Relaxed structures from a DFT study of an O vacancy near the interface of amorphous HfO2 on monolayer WS2

They can include metastable forms and reference structures, such as a clean host or a free molecule. Learned potentials proposed many of the starting structures, and made any amorphous part.

A periodic cell (H16Hf92O191S64W32), relaxed in HSE06+D3(BJ):
395
Lattice="12.6809 10.9819 0 -12.6808 10.9819 0 0 0 19.6542" pbc="T T T"
S 1.301 1.38 1.527
S -3.448 4.115 1.528
S -0.277 4.116 1.527
S -5.051 6.871 1.514
S -1.865 6.86 1.506
S 1.307 6.868 1.522
S 4.45 6.884 1.549
S 7.629 6.87 1.51
S -9.786 9.627 1.522
S -6.635 9.624 1.544
S -3.455 9.635 1.538
S -0.27 9.627 1.506
S 2.892 9.629 1.53
S 6.042 9.624 1.542
S 9.223 9.634 1.531
S -8.222 12.365 1.534
S -5.051 12.361 1.521
S 1.3 12.36 1.539
S 4.456 12.365 1.538
S 7.626 12.363 1.518
S 10.815 12.37 1.539
S -6.637 15.102 1.524
S -3.445 15.092 1.528
S -0.276 15.094 1.531
S 6.042 15.104 1.526
S -1.865 17.837 1.5
S 1.308 17.845 1.518
S 4.451 17.864 1.549
S -0.27 20.605 1.494
S 2.879 4.12 1.551
S -1.862 12.367 1.55
S 2.877 15.099 1.553
W -1.853 8.694 3.049
W -1.853 19.675 3.038
W -0.281 0.453 3.071
W -1.865 3.218 3.087
W 1.296 3.202 3.095
W -6.63 5.957 3.074
W -3.462 5.956 3.059
W -0.28 5.953 3.067
W 2.882 5.955 3.09
W 6.052 5.957 3.07
W -8.215 8.707 3.09
W -5.051 8.696 3.07
W 1.304 8.699 3.067
W 4.466 8.708 3.092
W 7.629 8.695 3.065
W -9.804 11.449 3.087
W -0.279 11.436 3.086
W 2.878 11.449 3.096
W -6.634 11.451 3.085
W -3.467 11.456 3.079
W 6.047 11.45 3.085
W 9.213 11.456 3.07
W -8.212 14.191 3.089
W -5.046 14.194 3.067
W -1.864 14.2 3.093
W 1.297 14.185 3.102
W 4.468 14.191 3.092
W 7.634 14.194 3.067
W -3.462 16.937 3.054
W -0.28 16.935 3.066
W 2.882 16.936 3.09
W 1.304 19.68 3.057
S 1.279 1.362 4.628
S -3.463 4.135 4.622
S -0.284 4.14 4.633
S 2.891 4.125 4.645
S -5.04 6.871 4.617
S -1.878 6.869 4.599
S 1.299 6.873 4.628
S 4.477 6.87 4.633
S 7.641 6.871 4.613
S -9.808 9.612 4.63
S -6.623 9.616 4.64
S -3.448 9.592 4.584
S -0.277 9.592 4.607
S 2.876 9.611 4.638
S 6.061 9.616 4.64
S 9.235 9.591 4.575
S 1.285 12.348 4.642
S -8.218 12.361 4.64
S -5.052 12.372 4.631
S -1.883 12.356 4.634
S 4.468 12.362 4.645
S 7.631 12.37 4.627
S 10.797 12.353 4.622
S -6.621 15.115 4.623
S -3.465 15.12 4.623
S -0.283 15.126 4.638
S 2.891 15.109 4.649
S 6.061 15.114 4.626
S -1.881 17.853 4.591
S 1.298 17.858 4.624
S 4.474 17.853 4.634
S -0.277 20.575 4.594
H -3.662 10.119 6.7
H 9.021 10.094 6.697
H -1.399 7.405 6.986
H -1.423 18.386 6.971
H -3.685 3.401 7.157
O -10.268 12.952 7.178
O 2.477 12.974 7.246
H -3.651 14.384 7.169
O -0.645 2.554 7.321
O -0.791 10.638 7.311
O 11.869 10.638 7.277
O -0.539 7.485 7.408
O -3.541 10.791 7.374
O 9.126 10.773 7.367
O -0.615 13.541 7.361
H -6.369 16.403 7.441
O -0.552 18.475 7.368
H 6.291 16.416 7.462
O 1.56 4.748 7.634
O -5.971 6.3 7.574
O 6.721 6.292 7.556
O 3.604 6.626 7.592
Hf -1.953 12.168 7.576
Hf 10.704 12.16 7.553
O 1.596 15.726 7.636
O 3.625 17.602 7.659
O -8.392 9.801 7.842
O -7.352 14.873 7.78
O 5.314 14.859 7.812
O 4.297 9.76 7.864
O -3.718 13.798 7.936
O 8.93 13.795 7.923
O 1.902 9.734 7.999
O -10.793 9.767 7.977
Hf 3.591 4.743 8.23
Hf 1.031 2.828 8.303
Hf -9.606 11.5 8.331
Hf 3.078 11.459 8.34
O -7.545 12.088 8.287
O 5.158 12.055 8.273
Hf 3.589 15.717 8.308
O -1.628 4.945 8.411
Hf 1.053 13.815 8.363
O -1.688 15.978 8.352
Hf -0.047 20.246 8.413
O -5.141 8.994 8.502
O 7.547 8.973 8.511
Hf -0.029 9.272 8.459
Hf 0.108 5.821 8.601
Hf -9.446 8.224 8.649
Hf 0.094 16.784 8.581
Hf 3.26 8.179 8.686
Hf -6.123 13.594 8.706
Hf 6.567 13.567 8.677
Hf -6.726 10.23 8.868
Hf 5.965 10.206 8.871
O 1.291 7.489 9.109
O 1.28 18.483 9.071
O 1.029 1.118 9.309
Hf 7.18 7.041 9.269
Hf -5.49 7.058 9.277
O -5.215 11.682 9.269
O 7.484 11.654 9.271
O 1.054 12.075 9.33
O -3.583 6.417 9.432
O -2.003 8.843 9.435
Hf -3.602 10.064 9.426
Hf 9.09 10.051 9.428
O -1.99 19.817 9.417
O 2.979 3.164 9.481
O -2.231 11.694 9.469
O 10.45 11.705 9.453
O -3.59 17.407 9.453
Hf -3.095 4.391 9.641
O 5.274 8.018 9.596
O -7.397 8.087 9.59
O 2.959 14.19 9.606
O -5.209 15.367 9.571
Hf -3.084 15.383 9.618
O 7.465 15.36 9.582
O 0.553 15.224 9.909
O 0.719 4.234 10.038
O 3.606 5.558 10.107
O 3.705 16.52 10.194
O -9.539 11.145 10.334
O 3.166 11.114 10.341
O 0.451 9.669 10.406
O 0.429 20.662 10.365
O -0.531 6.528 10.453
O 5.944 13.512 10.545
O -0.497 17.514 10.459
O -1.557 3.211 10.61
O -6.765 13.57 10.577
O -1.595 14.169 10.608
O 3.053 8.232 10.826
O 5.795 10.541 10.804
O -6.905 10.577 10.801
O 3.045 19.259 10.77
O -4.255 8.535 10.869
O 8.451 8.54 10.876
Hf -2.491 7.356 10.954
O 8.557 13.639 11.033
Hf -2.475 18.323 10.955
O -6.198 6.216 11.093
O 6.508 6.199 11.101
O -4.147 13.615 11.053
Hf 0.883 7.88 11.226
Hf -11.537 11.474 11.193
Hf 1.174 11.482 11.227
Hf 0.873 18.899 11.193
Hf 2.654 4.017 11.286
O -3.838 10.928 11.331
O 8.876 10.931 11.332
Hf -2.392 12.544 11.35
Hf 10.303 12.557 11.335
Hf 4.61 17.958 11.314
O -2.471 5.343 11.411
Hf 4.606 6.846 11.362
Hf 7.095 12.037 11.446
O -2.429 16.319 11.395
Hf -5.607 12.074 11.46
Hf 2.945 14.969 11.478
Hf 6.837 15.135 11.579
Hf -5.818 15.173 11.597
Hf -0.494 15.644 11.648
Hf -0.542 4.704 11.693
Hf 4.038 10.125 11.869
Hf -8.652 10.193 11.877
O 1.44 5.567 11.984
O 1.507 16.4 11.98
O 1.729 2.287 12.075
O -1.055 8.236 12.143
O 1.8 13.274 12.121
O -1.042 19.228 12.139
O -0.659 0.746 12.201
O -0.644 11.745 12.22
O 4.887 15.217 12.314
O 5.237 8.541 12.49
O -7.464 8.6 12.506
O -10.613 10.236 12.502
O 2.094 10.249 12.533
Hf -4.428 9.313 12.783
Hf 8.276 9.298 12.786
O -3.418 7.411 13.015
O -3.396 18.382 13.018
O 1.523 18.862 13.047
O -4.504 4.685 13.066
O 1.515 7.905 13.085
O -8.129 11.614 13.06
O 4.566 11.56 13.058
O 6.868 13.409 13.055
O -5.85 13.457 13.073
O -4.472 15.678 13.077
O 3.777 6.529 13.233
O -5.541 10.905 13.209
O 7.15 10.874 13.2
O 3.768 17.52 13.157
O -2.874 12.687 13.328
O 9.819 12.695 13.314
O -0.367 3.595 13.381
O -0.364 14.572 13.389
O 2.815 4.033 13.55
O -2.729 9.839 13.537
O 9.967 9.834 13.542
O -0.515 6.159 13.682
O 2.788 15.014 13.703
O -0.475 17.143 13.691
Hf 1.804 6.094 14.022
Hf 1.79 17.056 14.006
Hf 1.352 2.611 14.137
Hf -1.634 7.959 14.074
Hf 11.192 11.353 14.148
Hf -1.615 18.936 14.073
O -6.65 5.965 14.222
Hf -1.495 11.352 14.162
Hf 1.333 13.584 14.165
O 6.041 5.984 14.256
Hf -4.133 14.019 14.314
Hf 8.545 14.011 14.304
Hf 4.632 4.504 14.41
Hf -4.619 6.3 14.426
Hf -7.654 7.75 14.352
Hf 5.065 7.78 14.364
O -5.497 8.331 14.414
O 7.214 8.333 14.429
Hf 1.616 9.463 14.423
Hf -4.604 17.284 14.442
Hf 1.617 20.434 14.396
Hf -6.785 11.903 14.469
Hf 5.904 11.875 14.455
Hf 4.646 15.464 14.464
O -0.414 20.583 14.546
O -0.425 9.598 14.553
O -10.954 11.535 14.669
O 1.716 11.531 14.703
O -9.11 9.106 14.851
O 3.568 9.094 14.872
O -7.886 13.525 15.127
O 4.801 13.493 15.15
Hf -1.105 4.799 15.204
O -2.674 6.199 15.165
Hf -1.098 15.776 15.206
O -2.655 17.185 15.169
O -0.216 1.776 15.344
O 0.963 4.556 15.308
O 0.956 15.544 15.347
O 1.356 7.538 15.414
O -0.229 12.751 15.37
O 1.361 18.524 15.393
O -2.48 3.291 15.472
O -4.847 4.548 15.541
O 3.41 5.779 15.513
O -2.479 14.27 15.479
O 3.449 16.825 15.492
O -5.15 12.791 15.559
O 7.536 12.784 15.553
O -4.83 15.537 15.553
O -6.967 10.323 15.688
O 5.725 10.291 15.673
O -2.485 11.531 15.836
O 10.205 11.535 15.825
O -2.717 8.723 15.905
O 9.987 8.721 15.904
O 2.296 2.613 16.094
O 2.28 13.581 16.131
O -7.432 7.821 16.381
O 5.252 7.811 16.404
O -0.683 6.522 16.478
O -4.826 6.958 16.506
O 7.87 6.962 16.521
O -0.668 17.504 16.485
Hf -5.61 8.92 16.601
Hf 7.079 8.918 16.621
O -7.368 15.503 16.631
O 5.299 15.501 16.615
O -11.013 9.684 16.65
O 1.659 9.677 16.676
Hf -11.365 11.719 16.713
Hf 1.301 11.712 16.745
Hf -8.776 9.524 16.86
Hf 3.901 9.504 16.879
Hf -1.429 2.093 17.042
Hf -2.491 7.129 17.141
Hf -1.442 13.075 17.059
Hf 4.252 13.444 17.115
Hf -8.418 13.476 17.096
Hf -2.475 18.111 17.147
O -0.819 4.077 17.168
O -4.593 10.531 17.191
O 8.101 10.532 17.186
O -0.832 15.058 17.184
Hf 1.256 3.991 17.29
Hf 0.844 7.723 17.284
O -9.318 11.535 17.296
O 3.357 11.521 17.323
Hf 1.245 14.969 17.316
Hf 0.856 18.713 17.268
Hf -5.468 5.085 17.353
Hf -2.407 10.194 17.378
Hf 10.291 10.195 17.365
O -0.598 11.121 17.436
O 12.097 11.127 17.417
Hf -5.461 16.068 17.363
Hf 3.823 5.982 17.468
Hf -4.921 12.552 17.525
Hf 7.769 12.551 17.518
Hf 3.816 16.976 17.465
O 3.073 7.911 17.832
O 3.074 18.905 17.818
O 1.651 5.918 17.879
O -6.865 12.573 17.929
O 5.822 12.552 17.93
O 1.663 16.905 17.876
O 0.593 2.222 18.01
O -1.046 8.467 17.96
O 0.573 13.2 18.038
O -1.028 19.459 17.956
O 3.266 3.999 18.069
O 3.27 14.981 18.066
O -3.502 5.669 18.25
O -7.027 9.464 18.161
O 5.656 9.491 18.164
O -2.925 12.266 18.213
O 9.767 12.278 18.199
O -4.84 14.43 18.169
O 7.825 14.43 18.166
O -3.675 8.53 18.295
O 9.025 8.538 18.296
O -3.486 16.655 18.259
O -7.004 6.095 18.541
H -6.842 10.339 18.523
H 5.828 10.382 18.495
O 5.683 6.09 18.555
H -3.134 4.882 18.657
H -3.114 15.865 18.656
H -6.841 6.878 19.071
H 5.841 6.867 19.096
H -3.776 8.405 19.239
H 8.933 8.424 19.242
